Relaxed structures from a DFT study of gaseous MoCl3(NCMe)2; name: bis(acetonitrile)trichloromolybdenum

They can include metastable forms and fragments. An ion may have rearranged or come apart. Learned potentials proposed many of the starting structures.

The neutral form of MoCl3(NCMe)2 (4 C, 3 Cl, 6 H, 1 Mo and 2 N atoms, quartet), relaxed in ωB97X-D3(BJ):
16
pbc="F F F"
Mo 0.081 0.015 -0.096
Cl 1.467 0.281 -1.972
Cl 0.503 -0.123 2.193
Cl -2.227 -0.208 0.12
C 0.427 -4.7 -0.369
C 0.344 -3.245 -0.314
N 0.275 -2.106 -0.266
H 1.135 -5 -1.155
H -0.567 -5.113 -0.593
H 0.771 -5.082 0.602
C -0.429 4.7 0.366
C -0.244 3.264 0.192
N -0.105 2.137 0.061
H -0.075 4.995 1.364
H -1.496 4.944 0.27
H 0.142 5.241 -0.402

The cation of MoCl3(NCMe)2 (4 C, 3 Cl, 6 H, 1 Mo and 2 N atoms, charge +1, triplet), relaxed in ωB97X-D3(BJ):
16
pbc="F F F"
Mo -0.007 0 0.001
Cl 1.608 0.005 -1.518
Cl 0.495 -0.159 2.155
Cl -2.125 0.156 -0.637
C -0.252 -4.708 -0.291
C -0.179 -3.257 -0.2
N -0.121 -2.117 -0.129
H -1.147 -4.991 -0.864
H -0.311 -5.132 0.723
H 0.648 -5.085 -0.798
C 0.26 4.708 0.29
C 0.176 3.257 0.201
N 0.111 2.117 0.131
H -0.594 5.153 -0.24
H 1.2 5.045 -0.171
H 0.238 5.007 1.348

The anion of MoCl3(NCMe)2 (4 C, 3 Cl, 6 H, 1 Mo and 2 N atoms, charge -1, quintet), relaxed in ωB97X-D3(BJ):
16
pbc="F F F"
Mo -0.636 -1.365 1.969
Cl 0.712 0.324 3.105
Cl -1.978 -2.573 0.331
Cl -2.153 -1.691 3.787
C 2.252 -0.524 -1.722
C 1.41 -0.839 -0.572
N 0.733 -1.066 0.325
H 3.284 -0.344 -1.389
H 2.235 -1.361 -2.434
H 1.855 0.381 -2.205
C -1.578 1.412 0.187
C -0.717 1.708 -0.958
N -0.038 1.939 -1.86
H -0.98 1.432 1.113
H -2.382 2.159 0.252
H -2.017 0.408 0.07
